Relaxed structures from a DFT study of F on S's site in free-standing monolayer 2H-MoS2

They can include metastable forms and reference structures, such as a clean host or a free molecule. Learned potentials proposed many of the starting structures, and made any amorphous part.

A slab (FMo36S71, charge -1), relaxed in HSE06:
108
Lattice="18.902 0 0 -9.451 16.3696 0 0 0 19" pbc="T T F"
S 3.222 1.79 7.879
S 1.585 4.62 7.88
S 4.748 4.56 7.947
S -0.01 1.813 7.978
S 6.332 1.811 7.959
S 9.463 1.817 7.991
S 12.604 1.819 8.003
S 15.765 1.832 8.014
S -1.594 4.494 8.018
S 14.184 4.546 8.025
S 7.895 4.551 7.985
S 11.04 4.551 8.012
S -3.152 7.253 8.028
S -0.013 7.282 7.981
S 3.159 7.305 7.959
S 6.314 7.29 7.985
S 9.464 7.283 8.012
S 12.608 7.276 8.028
S -4.731 10 8.028
S -1.585 9.999 8.009
S 1.57 10.012 7.988
S 4.73 10.014 7.992
S 7.886 10.014 8.012
S 11.03 10.01 8.028
S -6.321 12.743 8.028
S -3.158 12.724 8.009
S -0.005 12.728 7.997
S 3.148 12.733 7.994
S 6.303 12.734 8.003
S 9.454 12.74 8.025
S -4.725 15.445 7.979
S -7.931 15.471 8.017
S -1.57 15.451 7.987
S 1.576 15.457 7.994
S 4.723 15.459 7.994
S 7.895 15.466 8.014
Mo 1.643 2.763 9.313
Mo 3.149 0.02 9.5
Mo 6.303 0.002 9.52
Mo 4.741 2.724 9.475
Mo 7.88 2.726 9.528
Mo 11.027 2.724 9.55
Mo 0.015 5.443 9.502
Mo 3.154 5.47 9.475
Mo 6.307 5.46 9.516
Mo 1.578 8.184 9.521
Mo 4.726 8.189 9.528
Mo -0.002 10.911 9.545
Mo 3.148 10.913 9.538
Mo -1.577 13.64 9.545
Mo 1.572 13.639 9.542
Mo 4.72 13.64 9.545
Mo 0 16.367 9.538
Mo 3.147 16.365 9.545
Mo 6.293 16.365 9.547
Mo 18.864 0.044 9.575
Mo 14.169 2.723 9.561
Mo 17.343 2.674 9.575
Mo 15.763 5.43 9.578
Mo 9.456 5.457 9.55
Mo 12.608 5.453 9.571
Mo -4.72 8.179 9.575
Mo -1.57 8.178 9.554
Mo 7.878 8.189 9.55
Mo 11.03 8.187 9.571
Mo -6.303 10.921 9.575
Mo -3.151 10.912 9.564
Mo 6.298 10.916 9.55
Mo 9.451 10.921 9.571
Mo -4.728 13.649 9.553
Mo 7.867 13.638 9.562
Mo 11.008 13.665 9.578
F -0.406 1.588 10.995
S 3.081 1.861 10.996
S 1.578 4.462 10.995
S 4.711 4.538 11.03
S 6.282 1.825 11.06
S 9.441 1.815 11.086
S 12.591 1.808 11.1
S 15.738 1.806 11.101
S -1.511 4.511 11.096
S 7.864 4.543 11.078
S 11.021 4.54 11.104
S 14.181 4.533 11.121
S 0.02 7.247 11.069
S -3.132 7.261 11.113
S 3.146 7.255 11.061
S 6.292 7.267 11.078
S 9.445 7.272 11.104
S 12.604 7.272 11.12
S -4.721 10.006 11.118
S -1.567 9.998 11.102
S 1.577 9.992 11.082
S 4.718 9.997 11.087
S 7.867 10.003 11.104
S 11.025 10.008 11.12
S -3.15 12.742 11.102
S -0.001 12.731 11.091
S 3.144 12.728 11.089
S 6.286 12.729 11.101
S 9.441 12.744 11.121
S -6.304 12.756 11.113
S -7.874 15.536 11.095
S -4.738 15.491 11.068
S -1.584 15.467 11.082
S 1.569 15.456 11.089
S 4.719 15.456 11.094
S 7.859 15.456 11.1

A slab (FMo36S71, charge -1), relaxed in HSE06:
108
Lattice="18.902 0 0 -9.451 16.3696 0 0 0 19" pbc="T T F"
S 3.179 1.794 7.922
S 15.724 1.793 7.921
S -1.591 4.595 7.903
S 1.592 4.595 7.903
S 0.001 1.81 7.97
S 6.312 1.811 7.967
S 9.451 1.815 7.98
S 12.59 1.811 7.966
S 4.732 4.55 7.965
S 7.878 4.545 7.98
S 11.024 4.545 7.979
S 14.171 4.549 7.965
S -3.156 7.295 7.967
S 0 7.3 7.961
S 3.157 7.295 7.967
S 6.303 7.279 7.983
S 9.451 7.275 7.99
S 12.599 7.279 7.983
S -4.728 10.01 7.989
S -1.577 10.017 7.98
S 1.577 10.018 7.98
S 4.729 10.01 7.989
S 7.877 10.004 7.996
S 11.025 10.004 7.996
S -6.306 12.732 7.996
S -3.153 12.734 7.988
S 0 12.737 7.985
S 3.153 12.734 7.987
S 6.306 12.731 7.995
S 9.451 12.725 8.001
S -7.908 15.451 7.997
S -4.731 15.452 7.983
S -1.575 15.457 7.982
S 1.575 15.457 7.982
S 4.732 15.452 7.982
S 7.908 15.45 7.996
Mo 1.607 2.778 9.397
Mo 17.296 2.777 9.397
Mo 6.299 0 9.524
Mo 12.603 0 9.524
Mo 4.728 2.719 9.497
Mo 7.875 2.724 9.525
Mo 11.028 2.724 9.524
Mo 14.175 2.718 9.496
Mo -3.144 5.466 9.498
Mo 0 5.461 9.484
Mo 3.144 5.466 9.498
Mo 6.3 5.454 9.522
Mo 9.451 5.452 9.53
Mo 12.603 5.454 9.521
Mo -4.724 8.187 9.529
Mo -1.576 8.193 9.517
Mo 1.577 8.194 9.516
Mo 4.725 8.187 9.529
Mo 7.875 8.182 9.537
Mo 11.028 8.182 9.537
Mo -6.3 10.913 9.541
Mo -3.15 10.917 9.534
Mo 0 10.918 9.53
Mo 3.15 10.917 9.534
Mo 6.301 10.912 9.541
Mo 9.451 10.908 9.546
Mo -4.725 13.641 9.537
Mo -1.576 13.643 9.533
Mo 1.576 13.643 9.533
Mo 4.725 13.641 9.536
Mo 7.878 13.636 9.548
Mo 11.023 13.637 9.548
Mo -6.315 16.363 9.523
Mo 0 16.368 9.529
Mo 6.315 16.361 9.522
Mo 9.45 16.362 9.56
F -0.002 1.49 10.958
S 3.095 1.844 11.023
S 15.808 1.842 11.022
S -1.545 4.515 11.025
S 1.546 4.515 11.025
S 4.709 4.538 11.049
S 14.194 4.537 11.048
S 0 7.265 11.049
S 6.286 1.821 11.066
S 9.451 1.818 11.074
S 12.616 1.821 11.065
S 7.87 4.542 11.073
S 11.033 4.542 11.073
S -3.141 7.266 11.065
S 3.141 7.266 11.064
S 6.294 7.267 11.077
S 9.451 7.267 11.082
S 12.609 7.266 11.077
S -4.721 10 11.082
S -1.573 10.001 11.076
S 1.573 10.001 11.076
S 4.721 10 11.082
S 7.873 9.997 11.089
S 11.03 9.997 11.089
S -6.296 12.731 11.089
S -3.148 12.735 11.084
S 0 12.734 11.08
S 3.149 12.735 11.083
S 6.296 12.731 11.089
S 9.451 12.726 11.097
S -7.871 15.462 11.087
S -4.733 15.47 11.073
S -1.578 15.465 11.076
S 1.579 15.465 11.076
S 4.733 15.469 11.073
S 7.87 15.461 11.088

A slab (FMo36S71, charge -2, net moment 1 μB), relaxed in r2SCAN+rVV10:
108
Lattice="19.0338 0 0 -9.5169 16.4837 0 0 0 19" pbc="T T F"
S 3.234 1.811 7.875
S 1.6 4.642 7.875
S 4.78 4.591 7.942
S -0.003 1.829 7.97
S 6.372 1.825 7.954
S 9.529 1.831 7.986
S 12.693 1.833 7.997
S 15.874 1.843 8.002
S -1.603 4.53 8.002
S 7.948 4.583 7.981
S 11.116 4.582 8.007
S 14.284 4.577 8.018
S -3.172 7.301 8.019
S -0.01 7.331 7.97
S 6.357 7.338 7.981
S 9.53 7.333 8.006
S 12.696 7.326 8.021
S 3.181 7.353 7.954
S -4.763 10.07 8.019
S -1.596 10.07 8
S 1.582 10.08 7.981
S 4.765 10.083 7.986
S 7.941 10.082 8.007
S 11.107 10.078 8.021
S -6.365 12.832 8.019
S -3.18 12.813 8
S -0.004 12.818 7.99
S 3.171 12.822 7.988
S 6.348 12.822 7.997
S 9.521 12.828 8.018
S -7.981 15.577 8.002
S -4.758 15.556 7.97
S -1.582 15.56 7.981
S 1.587 15.565 7.988
S 4.759 15.568 7.988
S 7.947 15.573 8.002
Mo 1.651 2.784 9.325
Mo 3.168 0.024 9.498
Mo 6.344 0.002 9.52
Mo 4.769 2.743 9.478
Mo 7.933 2.745 9.529
Mo 0.019 5.478 9.498
Mo 3.174 5.505 9.478
Mo 6.348 5.496 9.518
Mo -1.577 8.235 9.55
Mo 1.588 8.239 9.52
Mo 4.758 8.244 9.529
Mo -0.002 10.986 9.543
Mo 3.171 10.988 9.538
Mo -4.759 13.747 9.55
Mo -1.589 13.736 9.543
Mo 1.584 13.734 9.541
Mo 4.755 13.737 9.545
Mo -0.001 16.482 9.538
Mo 3.172 16.479 9.545
Mo 6.342 16.481 9.544
Mo 19.002 0.041 9.564
Mo 11.104 2.744 9.551
Mo 14.272 2.741 9.56
Mo 17.468 2.699 9.564
Mo 9.52 5.495 9.551
Mo 12.698 5.491 9.57
Mo 15.877 5.464 9.575
Mo -4.752 8.235 9.573
Mo 7.933 8.244 9.551
Mo 11.107 8.244 9.57
Mo -6.347 10.997 9.573
Mo -3.172 10.988 9.561
Mo 6.342 10.991 9.551
Mo 9.519 10.998 9.57
Mo 7.924 13.736 9.56
Mo 11.085 13.764 9.575
F -0.387 1.607 10.988
S 3.097 1.869 11.006
S 1.582 4.494 11.006
S 4.742 4.569 11.039
S 6.324 1.835 11.069
S 9.508 1.828 11.093
S 12.681 1.821 11.107
S 15.86 1.821 11.102
S -1.52 4.538 11.1
S 7.917 4.575 11.086
S 11.1 4.571 11.11
S 14.285 4.565 11.125
S -3.151 7.309 11.115
S 0.02 7.296 11.072
S 3.166 7.306 11.069
S 6.335 7.315 11.086
S 9.512 7.323 11.111
S 12.693 7.323 11.125
S -4.753 10.076 11.121
S -1.578 10.068 11.105
S 1.587 10.06 11.087
S 4.752 10.066 11.093
S 7.923 10.073 11.11
S 11.103 10.078 11.125
S -6.348 12.847 11.115
S -3.173 12.829 11.105
S -0.001 12.82 11.095
S 3.167 12.817 11.094
S 6.332 12.818 11.107
S 9.51 12.835 11.125
S -7.933 15.644 11.1
S -4.774 15.6 11.072
S -1.597 15.575 11.087
S 1.581 15.564 11.094
S 4.758 15.567 11.099
S 7.922 15.571 11.102

A slab (FMo36S71, charge -2, net moment 1 μB), relaxed in r2SCAN+rVV10:
108
Lattice="19.0338 0 0 -9.5169 16.4837 0 0 0 19" pbc="T T F"
S 3.237 1.81 7.873
S 1.602 4.642 7.873
S 4.782 4.589 7.942
S -0.001 1.827 7.966
S 6.374 1.823 7.955
S 9.53 1.829 7.988
S 12.693 1.831 7.998
S 15.874 1.84 8
S -1.602 4.529 8.001
S 7.949 4.581 7.983
S 11.117 4.58 8.009
S 14.285 4.576 8.018
S -3.171 7.3 8.02
S -0.009 7.33 7.971
S 6.359 7.336 7.983
S 9.531 7.331 8.008
S 12.696 7.324 8.022
S 3.182 7.352 7.955
S -4.762 10.068 8.021
S -1.595 10.068 8.002
S 1.583 10.079 7.982
S 4.766 10.081 7.988
S 7.942 10.08 8.008
S 11.108 10.076 8.022
S -6.364 12.83 8.02
S -3.179 12.811 8.002
S -0.003 12.816 7.992
S 3.171 12.82 7.99
S 6.349 12.82 7.997
S 9.522 12.826 8.018
S -7.979 15.574 8.001
S -4.757 15.553 7.971
S -1.581 15.558 7.983
S 1.588 15.563 7.99
S 4.759 15.565 7.988
S 7.947 15.57 8
Mo 1.653 2.784 9.321
Mo 3.169 0.022 9.496
Mo 6.345 0 9.521
Mo 4.77 2.741 9.477
Mo 7.934 2.743 9.531
Mo 0.02 5.476 9.497
Mo 3.176 5.504 9.477
Mo 6.349 5.494 9.519
Mo 1.589 8.238 9.521
Mo 4.759 8.242 9.531
Mo -0.001 10.984 9.545
Mo 3.172 10.986 9.54
Mo -1.588 13.734 9.545
Mo 1.585 13.733 9.543
Mo 4.756 13.735 9.545
Mo 0 16.48 9.54
Mo 3.173 16.478 9.546
Mo 6.343 16.48 9.542
Mo 19.003 0.039 9.561
Mo 11.105 2.742 9.552
Mo 14.274 2.739 9.56
Mo 17.469 2.696 9.561
Mo 9.521 5.493 9.553
Mo 12.699 5.489 9.571
Mo 15.878 5.463 9.575
Mo -4.751 8.233 9.574
Mo -1.576 8.233 9.551
Mo 7.934 8.242 9.553
Mo 11.108 8.242 9.572
Mo -6.346 10.995 9.574
Mo -3.171 10.987 9.563
Mo 6.343 10.989 9.552
Mo 9.52 10.996 9.571
Mo -4.758 13.745 9.551
Mo 7.925 13.734 9.56
Mo 11.086 13.762 9.575
F -0.384 1.607 10.984
S 3.097 1.868 11.004
S 1.583 4.491 11.005
S 4.743 4.567 11.039
S 6.325 1.833 11.07
S 9.509 1.827 11.095
S 12.683 1.819 11.107
S 15.863 1.819 11.101
S -1.519 4.534 11.098
S 7.918 4.573 11.088
S 11.101 4.569 11.112
S 14.287 4.563 11.125
S -3.15 7.306 11.116
S 0.021 7.293 11.072
S 3.166 7.304 11.069
S 6.336 7.314 11.088
S 9.513 7.321 11.113
S 12.694 7.321 11.127
S -4.752 10.074 11.123
S -1.577 10.066 11.107
S 1.588 10.058 11.088
S 4.753 10.065 11.095
S 7.924 10.072 11.112
S 11.104 10.076 11.127
S -6.348 12.846 11.116
S -3.172 12.828 11.107
S 0 12.818 11.097
S 3.168 12.816 11.095
S 6.333 12.817 11.107
S 9.511 12.834 11.125
S -7.932 15.644 11.098
S -4.774 15.599 11.072
S -1.596 15.573 11.088
S 1.582 15.562 11.096
S 4.76 15.566 11.099
S 7.923 15.57 11.101

A slab (FMo36S71, charge -2, net moment 3 μB), relaxed in r2SCAN+rVV10:
108
Lattice="19.0338 0 0 -9.5169 16.4837 0 0 0 19" pbc="T T F"
S -0.001 1.83 7.946
S 15.818 1.823 7.903
S -1.588 4.609 7.916
S -7.904 15.549 7.916
S 7.903 15.533 7.902
S 6.344 1.834 7.987
S 9.51 1.83 7.985
S 12.675 1.829 7.966
S 3.172 1.854 7.969
S 1.607 4.566 7.969
S 4.763 4.58 7.993
S 7.932 4.578 7.992
S 11.1 4.579 7.983
S 14.27 4.581 7.963
S -3.173 7.338 7.966
S 0.006 7.326 7.971
S 3.176 7.321 7.987
S 6.346 7.324 7.992
S 9.517 7.324 7.99
S 12.69 7.326 7.981
S -4.757 10.072 7.979
S -1.584 10.074 7.977
S 1.586 10.071 7.982
S 4.756 10.066 7.985
S 7.931 10.068 7.983
S 11.105 10.071 7.981
S -6.333 12.811 7.965
S -3.169 12.82 7.977
S -0.004 12.817 7.98
S 3.164 12.811 7.975
S 6.337 12.808 7.966
S 9.518 12.812 7.963
S -4.754 15.571 7.971
S -1.586 15.566 7.982
S 1.574 15.563 7.976
S 4.737 15.554 7.953
Mo 17.394 2.751 9.402
Mo 9.496 16.433 9.401
Mo 3.169 0.012 9.511
Mo 4.754 2.745 9.541
Mo 7.931 2.746 9.542
Mo 11.103 2.743 9.533
Mo 14.278 2.739 9.504
Mo 1.595 2.753 9.523
Mo -3.165 5.497 9.502
Mo 0.011 5.483 9.511
Mo 3.17 5.49 9.541
Mo 6.347 5.494 9.546
Mo 9.519 5.493 9.542
Mo 12.695 5.492 9.528
Mo -4.754 8.24 9.531
Mo -1.584 8.239 9.525
Mo 1.583 8.24 9.534
Mo 4.759 8.24 9.542
Mo 7.932 8.242 9.542
Mo 11.107 8.242 9.538
Mo -6.342 10.992 9.531
Mo -3.17 10.989 9.532
Mo -0.001 10.986 9.534
Mo 3.17 10.986 9.536
Mo 6.343 10.989 9.533
Mo 9.518 10.993 9.528
Mo -7.923 13.739 9.501
Mo -4.758 13.737 9.524
Mo -1.588 13.734 9.534
Mo 1.584 13.733 9.532
Mo 4.752 13.733 9.518
Mo 7.926 13.741 9.503
Mo -3.174 16.48 9.534
Mo -0.002 16.481 9.536
Mo 3.168 16.477 9.518
Mo 6.341 16.48 9.48
F 0.211 1.953 10.868
S 15.908 1.821 11.034
S -1.569 4.516 11.031
S -7.975 15.611 11.031
S 7.947 15.611 11.033
S 3.154 1.825 11.079
S 6.341 1.826 11.092
S 9.52 1.827 11.091
S 12.705 1.825 11.073
S 1.573 4.565 11.08
S 4.754 4.575 11.096
S 7.935 4.576 11.098
S 11.114 4.576 11.088
S 14.295 4.567 11.061
S -3.163 7.312 11.076
S -0.004 7.308 11.074
S 3.168 7.324 11.092
S 6.346 7.328 11.098
S 9.521 7.327 11.094
S 12.698 7.321 11.085
S -4.757 10.072 11.085
S -1.586 10.066 11.084
S 1.583 10.071 11.089
S 4.758 10.076 11.091
S 7.935 10.082 11.088
S 11.105 10.081 11.085
S -6.351 12.833 11.076
S -3.177 12.822 11.084
S -0.002 12.818 11.087
S 3.175 12.822 11.083
S 6.349 12.836 11.072
S 9.518 12.841 11.061
S -4.775 15.571 11.074
S -1.588 15.564 11.089
S 1.59 15.567 11.083
S 4.771 15.573 11.057

A slab (FMo36S71, charge -2, net moment 1 μB), relaxed in r2SCAN+rVV10:
108
Lattice="19.0338 0 0 -9.5169 16.4837 0 0 0 19" pbc="T T F"
S 3.208 1.813 7.91
S 15.827 1.812 7.911
S -1.602 4.615 7.901
S 1.602 4.616 7.901
S 0.001 1.834 7.951
S 6.358 1.825 7.963
S 9.517 1.829 7.977
S 12.676 1.824 7.963
S 4.766 4.58 7.961
S 7.932 4.577 7.979
S 11.101 4.577 7.979
S 14.268 4.58 7.961
S -3.178 7.337 7.965
S 0 7.343 7.952
S 3.178 7.337 7.965
S 6.348 7.328 7.982
S 9.517 7.327 7.989
S 12.686 7.328 7.982
S -4.762 10.077 7.985
S -1.589 10.08 7.976
S 1.589 10.08 7.976
S 4.762 10.077 7.985
S 7.932 10.073 7.993
S 11.102 10.073 7.993
S -6.351 12.82 7.988
S -3.173 12.818 7.982
S 0 12.822 7.98
S 3.172 12.817 7.982
S 6.351 12.82 7.988
S 9.517 12.817 7.994
S -7.956 15.56 7.974
S -4.759 15.56 7.971
S -1.586 15.562 7.976
S 1.585 15.562 7.976
S 4.758 15.559 7.97
S 7.954 15.559 7.974
Mo 1.632 2.778 9.398
Mo 17.405 2.779 9.398
Mo -0.001 0 9.53
Mo 3.16 -0.002 9.51
Mo 6.343 -0.001 9.523
Mo 4.76 2.736 9.5
Mo 7.929 2.743 9.528
Mo 11.104 2.743 9.528
Mo 14.275 2.736 9.501
Mo -3.165 5.493 9.501
Mo 0 5.49 9.482
Mo 3.165 5.493 9.501
Mo 6.341 5.491 9.526
Mo 9.517 5.49 9.536
Mo 12.693 5.491 9.526
Mo -4.758 8.241 9.532
Mo -1.583 8.243 9.518
Mo 1.583 8.243 9.518
Mo 4.758 8.24 9.532
Mo 7.929 8.239 9.542
Mo 11.105 8.239 9.542
Mo -6.345 10.989 9.543
Mo -3.172 10.988 9.536
Mo 0 10.988 9.531
Mo 3.172 10.988 9.536
Mo 6.345 10.989 9.543
Mo 9.517 10.988 9.548
Mo -7.934 13.742 9.543
Mo -4.757 13.738 9.534
Mo -1.587 13.735 9.533
Mo 1.587 13.735 9.533
Mo 4.756 13.737 9.534
Mo 7.934 13.741 9.544
Mo 0 16.48 9.53
Mo 3.173 16.482 9.523
Mo 6.355 16.48 9.51
F -0.004 1.584 10.886
S 3.12 1.845 11.034
S 15.915 1.845 11.033
S -1.557 4.533 11.03
S 1.557 4.532 11.03
S 6.332 1.829 11.075
S 9.517 1.829 11.082
S 12.702 1.829 11.075
S 4.741 4.566 11.059
S 7.923 4.573 11.083
S 11.111 4.573 11.083
S 14.293 4.566 11.059
S -3.16 7.311 11.072
S 0 7.305 11.057
S 3.16 7.31 11.072
S 6.338 7.316 11.087
S 9.517 7.32 11.093
S 12.696 7.316 11.087
S -4.754 10.07 11.09
S -1.584 10.065 11.082
S 1.584 10.065 11.082
S 4.754 10.07 11.09
S 7.927 10.07 11.098
S 11.107 10.069 11.097
S -6.343 12.826 11.092
S -3.171 12.821 11.088
S 0 12.82 11.085
S 3.171 12.82 11.088
S 6.343 12.825 11.092
S 9.517 12.825 11.099
S -7.933 15.588 11.081
S -4.77 15.58 11.072
S -1.592 15.569 11.082
S 1.591 15.569 11.082
S 4.768 15.579 11.073
S 7.932 15.588 11.08

A slab (FMo36S71, charge -2, net moment 1 μB), relaxed in HSE06:
108
Lattice="18.902 0 0 -9.451 16.3696 0 0 0 19" pbc="T T F"
S 3.189 1.794 7.918
S 15.714 1.794 7.92
S -1.59 4.596 7.906
S 1.59 4.595 7.906
S 0 1.821 7.967
S 6.316 1.81 7.972
S 9.452 1.816 7.987
S 12.588 1.81 7.973
S 4.733 4.549 7.969
S 7.878 4.545 7.986
S 11.025 4.545 7.987
S 14.17 4.549 7.97
S -3.155 7.292 7.973
S 0 7.298 7.963
S 3.156 7.292 7.973
S 6.304 7.278 7.989
S 9.451 7.277 7.997
S 12.599 7.278 7.99
S -4.729 10.01 7.995
S -1.577 10.014 7.987
S 1.578 10.014 7.987
S 4.73 10.01 7.995
S 7.877 10.003 8.003
S 11.026 10.003 8.003
S -6.306 12.731 8
S -3.15 12.731 7.994
S 0.001 12.735 7.992
S 3.151 12.731 7.994
S 6.307 12.731 8
S 9.451 12.728 8.006
S -7.905 15.453 7.994
S -4.727 15.451 7.985
S -1.574 15.455 7.988
S 1.576 15.455 7.988
S 4.729 15.452 7.986
S 7.905 15.453 7.995
Mo 1.626 2.767 9.394
Mo 17.278 2.768 9.395
Mo 0 0.002 9.549
Mo 6.3 0 9.526
Mo 12.603 0 9.527
Mo 4.729 2.717 9.5
Mo 7.875 2.724 9.529
Mo 11.028 2.724 9.529
Mo 14.174 2.717 9.501
Mo -3.143 5.462 9.5
Mo 0 5.46 9.485
Mo 3.144 5.462 9.499
Mo 6.298 5.454 9.525
Mo 9.451 5.452 9.535
Mo 12.605 5.454 9.525
Mo -4.724 8.186 9.533
Mo -1.573 8.189 9.52
Mo 1.574 8.189 9.52
Mo 4.725 8.186 9.533
Mo 7.875 8.181 9.542
Mo 11.028 8.181 9.542
Mo -6.3 10.913 9.545
Mo -3.15 10.913 9.538
Mo 0 10.915 9.535
Mo 3.151 10.913 9.539
Mo 6.301 10.913 9.545
Mo 9.451 10.91 9.55
Mo -7.878 13.643 9.548
Mo -4.724 13.641 9.538
Mo -1.575 13.641 9.537
Mo 1.576 13.641 9.537
Mo 4.725 13.641 9.539
Mo 7.879 13.643 9.548
Mo -6.312 16.364 9.519
Mo 0.001 16.367 9.533
Mo 6.314 16.364 9.52
F -0.001 1.533 10.928
S 3.102 1.836 11.027
S 15.801 1.837 11.027
S -1.551 4.508 11.021
S 1.552 4.507 11.02
S 4.708 4.537 11.048
S 14.195 4.537 11.049
S 6.289 1.819 11.067
S 9.451 1.819 11.075
S 12.614 1.819 11.068
S 7.868 4.542 11.074
S 11.035 4.542 11.074
S -3.139 7.263 11.065
S 0.001 7.261 11.053
S 3.14 7.262 11.064
S 6.295 7.265 11.078
S 9.451 7.269 11.084
S 12.608 7.266 11.079
S -4.721 10.001 11.084
S -1.573 9.997 11.077
S 1.574 9.997 11.077
S 4.722 10 11.084
S 7.872 9.998 11.09
S 11.03 9.998 11.09
S -6.299 12.734 11.088
S -3.148 12.732 11.084
S 0 12.733 11.082
S 3.149 12.732 11.084
S 6.3 12.733 11.088
S 9.452 12.733 11.094
S -7.873 15.471 11.08
S -4.734 15.471 11.071
S -1.58 15.463 11.077
S 1.58 15.463 11.077
S 4.735 15.471 11.071
S 7.874 15.47 11.081

A slab (FMo36S71, charge +1), relaxed in HSE06:
108
Lattice="18.902 0 0 -9.451 16.3696 0 0 0 19" pbc="T T F"
S -0.003 1.817 7.921
S 3.146 1.845 7.944
S 15.75 1.844 7.946
S -1.6 4.532 7.945
S 1.596 4.53 7.944
S -7.901 15.446 7.945
S 7.897 15.445 7.945
S 6.298 1.825 7.969
S 9.449 1.823 7.975
S 12.6 1.825 7.971
S 7.877 4.55 7.978
S 11.023 4.55 7.979
S 4.731 4.55 7.971
S 14.168 4.551 7.974
S -3.158 7.27 7.971
S -0.002 7.265 7.961
S 3.155 7.27 7.969
S 6.303 7.274 7.978
S 9.45 7.275 7.982
S 12.596 7.274 7.979
S -4.731 10 7.975
S -1.579 9.999 7.968
S 1.576 9.999 7.968
S 4.728 10 7.974
S 7.877 9.999 7.979
S 11.023 9.999 7.979
S -6.309 12.728 7.971
S -3.156 12.731 7.969
S -0.002 12.731 7.968
S 3.153 12.731 7.969
S 6.306 12.727 7.971
S 9.45 12.722 7.974
S -4.735 15.463 7.961
S -1.579 15.463 7.968
S 1.576 15.463 7.969
S 4.731 15.463 7.961
Mo -0.002 0.006 9.471
Mo 3.122 0.015 9.491
Mo 6.29 0.005 9.512
Mo 9.449 0.001 9.518
Mo 12.608 0.004 9.513
Mo 15.776 0.014 9.492
Mo -1.571 2.723 9.471
Mo 1.565 2.722 9.471
Mo 4.716 2.729 9.517
Mo 7.871 2.73 9.523
Mo 11.027 2.729 9.524
Mo 14.181 2.729 9.519
Mo -0.001 5.424 9.491
Mo 3.147 5.447 9.517
Mo 15.752 5.448 9.519
Mo 6.3 5.456 9.526
Mo 9.45 5.456 9.529
Mo 12.599 5.456 9.528
Mo -1.577 8.173 9.513
Mo 1.574 8.173 9.512
Mo 4.725 8.18 9.523
Mo 7.875 8.184 9.529
Mo 11.025 8.184 9.53
Mo 14.175 8.181 9.524
Mo -3.154 10.911 9.518
Mo -0.001 10.908 9.515
Mo 3.151 10.911 9.518
Mo 6.302 10.913 9.524
Mo 9.45 10.911 9.528
Mo 12.597 10.913 9.524
Mo -4.736 13.645 9.513
Mo -1.58 13.642 9.515
Mo 1.577 13.642 9.515
Mo 4.733 13.644 9.513
Mo 7.879 13.645 9.519
Mo 11.02 13.646 9.519
F -0.003 1.817 10.7
S 3.11 1.824 11.042
S 15.787 1.823 11.043
S -1.562 4.51 11.043
S 1.56 4.51 11.042
S -0.001 7.245 11.05
S -7.901 15.489 11.043
S -4.752 15.474 11.05
S 7.897 15.488 11.043
S 6.29 1.817 11.065
S 9.449 1.817 11.069
S 12.607 1.817 11.067
S 4.72 4.544 11.069
S 7.873 4.544 11.076
S 11.025 4.544 11.077
S 14.178 4.544 11.071
S -3.147 7.268 11.067
S 3.144 7.267 11.065
S 6.297 7.274 11.076
S 9.449 7.274 11.079
S 12.602 7.274 11.077
S -4.725 10.003 11.07
S -1.575 9.996 11.062
S 1.572 9.995 11.061
S 4.723 10.002 11.069
S 7.873 10.004 11.077
S 11.026 10.004 11.077
S -6.305 12.738 11.067
S -3.157 12.736 11.062
S -0.002 12.731 11.061
S 3.154 12.735 11.062
S 6.302 12.738 11.067
S 9.45 12.734 11.071
S -1.584 15.462 11.061
S 1.58 15.461 11.062
S 4.748 15.473 11.051
